Relaxed crystal structures

Ni2Pt5O12 (P2/m), relaxed in r2SCAN+U:
{"group": "P2/m", "cell": {"a": 5.376, "b": 9.219, "c": 5.057, "beta": 112.42}, "sites": [["Ni", "1a", 0, 0, 0], ["Ni", "1g", 0.5, 0, 0.5], ["Pt", "2i", 0, 0.3307, 0], ["Pt", "2j", 0.5, 0.1671, 0], ["Pt", "1e", 0.5, 0.5, 0], ["O", "2m", 0.7153, 0, 0.2329], ["O", "4o", 0.7417, 0.3338, 0.2081], ["O", "4o", 0.2493, 0.1615, 0.21], ["O", "2n", 0.2378, 0.5, 0.2029]]}

Na2Ni7O14 (R-3), relaxed in r2SCAN+U:
{"group": "R-3", "cell": {"a": 7.381, "c": 16.921}, "sites": [["Na", "6c", 0, 0, 0.1662], ["Ni", "3a", 0, 0, 0], ["Ni", "18f", 0.4298, 0.1436, -0.0015], ["O", "18f", 0.2544, 0.2046, -0.0587], ["O", "18f", 0.5227, 0.6228, -0.0564], ["O", "6c", 0, 0, 0.3911]]}

Ni2Pd5O12 (P2/m), relaxed in r2SCAN+U:
{"group": "P2/m", "cell": {"a": 5.268, "b": 9.034, "c": 5.079, "beta": 111.64}, "sites": [["Ni", "1a", 0, 0, 0], ["Ni", "1g", 0.5, 0, 0.5], ["Pd", "2i", 0, 0.3311, 0], ["Pd", "2j", 0.5, 0.1675, 0], ["Pd", "1e", 0.5, 0.5, 0], ["O", "2m", 0.716, 0, 0.2331], ["O", "4o", 0.7424, 0.334, 0.2115], ["O", "4o", 0.2517, 0.1619, 0.2149], ["O", "2n", 0.2391, 0.5, 0.2074]]}

Ni2Mn5O12 (P2/m), relaxed in r2SCAN+U:
{"group": "P2/m", "cell": {"a": 5.009, "b": 8.579, "c": 5.105, "beta": 110.99}, "sites": [["Ni", "1a", 0, 0, 0], ["Ni", "1g", 0.5, 0, 0.5], ["Mn", "2i", 0, 0.3326, 0], ["Mn", "2j", 0.5, 0.1687, 0], ["Mn", "1e", 0.5, 0.5, 0], ["O", "2m", 0.7107, 0, 0.2237], ["O", "4o", 0.7415, 0.3342, 0.1988], ["O", "4o", 0.2583, 0.1702, 0.2112], ["O", "2n", 0.2378, 0.5, 0.197]]}

Ni2Pd5O12 (P2/m), relaxed in r2SCANh:
{"group": "P2/m", "cell": {"a": 5.237, "b": 8.985, "c": 5.062, "beta": 111.75}, "sites": [["Ni", "1a", 0, 0, 0], ["Ni", "1g", 0.5, 0, 0.5], ["Pd", "2i", 0, 0.3312, 0], ["Pd", "2j", 0.5, 0.1674, 0], ["Pd", "1e", 0.5, 0.5, 0], ["O", "2m", 0.7164, 0, 0.2329], ["O", "4o", 0.7427, 0.334, 0.2107], ["O", "4o", 0.2518, 0.1619, 0.2141], ["O", "2n", 0.2393, 0.5, 0.2066]]}

Ni8Al2O11 (P-3m1), relaxed in r2SCAN+U:
{"group": "P-3m1", "cell": {"a": 2.976, "c": 26.181}, "sites": [["Al", "2d", "1/3", "2/3", 0.4286], ["Ni", "2d", "2/3", "1/3", 0.0458], ["Ni", "2c", 0, 0, 0.1374], ["Ni", "2d", "1/3", "2/3", 0.229], ["Ni", "2d", "2/3", "1/3", 0.3209], ["O", "1a", 0, 0, 0], ["O", "2d", "1/3", "2/3", 0.0916], ["O", "2d", "2/3", "1/3", 0.1832], ["O", "2c", 0, 0, 0.2749], ["O", "2d", "1/3", "2/3", 0.364], ["O", "2d", "2/3", "1/3", 0.4508]]}

Ni6O5(O2) (P-3m1), relaxed in r2SCAN+U:
{"group": "P-3m1", "cell": {"a": 2.993, "c": 15.437}, "sites": [["Ni", "2d", "2/3", "1/3", 0.0773], ["Ni", "2c", 0, 0, 0.2319], ["Ni", "2d", "1/3", "2/3", 0.3879], ["O", "1a", 0, 0, 0], ["O", "2d", "1/3", "2/3", 0.1546], ["O", "2d", "2/3", "1/3", 0.3092], ["O", "2c", 0, 0, 0.4529]]}

Ni4Co2O5(O2) (P-3m1), relaxed in r2SCAN+U:
{"group": "P-3m1", "cell": {"a": 3.022, "c": 15.458}, "sites": [["Ni", "2d", "2/3", "1/3", 0.0765], ["Ni", "2c", 0, 0, 0.2296], ["Co", "2d", "1/3", "2/3", 0.3862], ["O", "1a", 0, 0, 0], ["O", "2d", "1/3", "2/3", 0.153], ["O", "2d", "2/3", "1/3", 0.306], ["O", "2c", 0, 0, 0.4526]]}

CdNi4O5 (P4/nmm), relaxed in r2SCAN+U:
{"group": "P4/nmm", "origin": 2, "cell": {"a": 3.05, "c": 21.612}, "sites": [["Cd", "2c", 0.25, 0.25, 0.0592], ["O", "2c", 0.25, 0.25, 0.1686], ["Ni", "2c", 0.25, 0.25, 0.2626], ["O", "2c", 0.25, 0.25, 0.3576], ["Ni", "2c", 0.25, 0.25, 0.4525], ["O", "2c", 0.25, 0.25, 0.5475], ["Ni", "2c", 0.25, 0.25, 0.6426], ["O", "2c", 0.25, 0.25, 0.7378], ["Ni", "2c", 0.25, 0.25, 0.8329], ["O", "2c", 0.25, 0.25, 0.9345]]}

Na2Ni3O7 (P-1), relaxed in PBEsol:
{"group": "P-1", "cell": {"a": 7.417, "b": 7.373, "c": 6.835, "alpha": 71.63, "beta": 73.61, "gamma": 119.75}, "sites": [["Na", "2i", 0.7549, 0.7474, 0.4364], ["Na", "2i", 0.8314, 0.2355, 0.4881], ["Ni", "2i", 0.4293, 0.1461, -0.0044], ["Ni", "2i", 0.8581, 0.2826, 0.0001], ["Ni", "2i", 0.7158, 0.5737, -0.0004], ["O", "2i", 0.3726, 0.3237, 0.8099], ["O", "2i", 0.886, 0.1519, 0.8176], ["O", "2i", 0.0446, 0.8389, 0.8143], ["O", "2i", 0.6202, 0.7202, 0.825], ["O", "2i", 0.4693, 1.0003, 0.8276], ["O", "2i", 0.1884, 0.5696, 0.8273], ["O", "2i", 0.7623, 0.4319, 0.823]]}

K2Ni3O7 (P-1), relaxed in PBEsol:
{"group": "P-1", "cell": {"a": 7.483, "b": 7.442, "c": 7.5, "alpha": 70.25, "beta": 76.45, "gamma": 119.9}, "sites": [["K", "2i", 0.7522, 0.7294, 0.4485], ["K", "2i", 0.8123, 0.2117, 0.493], ["Ni", "2i", 0.4264, 0.1428, -0.0004], ["Ni", "2i", 0.8591, 0.285, -0.0022], ["Ni", "2i", 0.7159, 0.5742, -0.0019], ["O", "2i", 0.3536, 0.3116, 0.8382], ["O", "2i", 0.8768, 0.1543, 0.8345], ["O", "2i", 0.0331, 0.8323, 0.8368], ["O", "2i", 0.6112, 0.7188, 0.8421], ["O", "2i", 0.4563, 0.9968, 0.8477], ["O", "2i", 0.181, 0.567, 0.8474], ["O", "2i", 0.7491, 0.4276, 0.8428]]}

Na4Ni7O16 (P-1), relaxed in PBEsol:
{"group": "P-1", "cell": {"a": 7.378, "b": 7.374, "c": 6.917, "alpha": 88.26, "beta": 52.78, "gamma": 81.8}, "sites": [["Na", "2i", 0.7526, 0.0179, 0.4436], ["Na", "2i", 0.7911, 0.4648, 0.4943], ["Ni", "2i", 0.2492, 0.2463, -0.0018], ["Ni", "2i", 0.3747, 0.8754, -0.003], ["Ni", "2i", 0.8739, 0.3722, 0.0028], ["Ni", "1e", 0.5, 0.5, 0], ["O", "2i", 0.0836, 0.8241, 0.1775], ["O", "2i", 0.6559, 0.9654, 0.1908], ["O", "2i", 0.9391, 0.2398, 0.1851], ["O", "2i", 0.3125, 0.0898, 0.1738], ["O", "2i", 0.8193, 0.5973, 0.1739], ["O", "2i", 0.4411, 0.7171, 0.176], ["O", "2i", 0.1925, 0.4663, 0.1754], ["O", "2i", 0.5631, 0.3445, 0.1773]]}

Na4Ni7O16 (P-1), relaxed in r2SCAN+U:
{"group": "P-1", "cell": {"a": 7.35, "b": 7.348, "c": 6.901, "alpha": 88.38, "beta": 52.86, "gamma": 81.84}, "sites": [["Na", "2i", 0.7508, 0.019, 0.4479], ["Na", "2i", 0.7908, 0.4664, 0.4945], ["Ni", "2i", 0.2484, 0.2457, -0.0017], ["Ni", "2i", 0.3742, 0.8756, -0.003], ["Ni", "2i", 0.8739, 0.3717, 0.0029], ["Ni", "1e", 0.5, 0.5, 0], ["O", "2i", 0.0818, 0.8257, 0.1782], ["O", "2i", 0.6568, 0.966, 0.1916], ["O", "2i", 0.9378, 0.2396, 0.1866], ["O", "2i", 0.3099, 0.0901, 0.176], ["O", "2i", 0.8183, 0.599, 0.1759], ["O", "2i", 0.4404, 0.7167, 0.1776], ["O", "2i", 0.1923, 0.4668, 0.177], ["O", "2i", 0.5616, 0.3448, 0.1799]]}
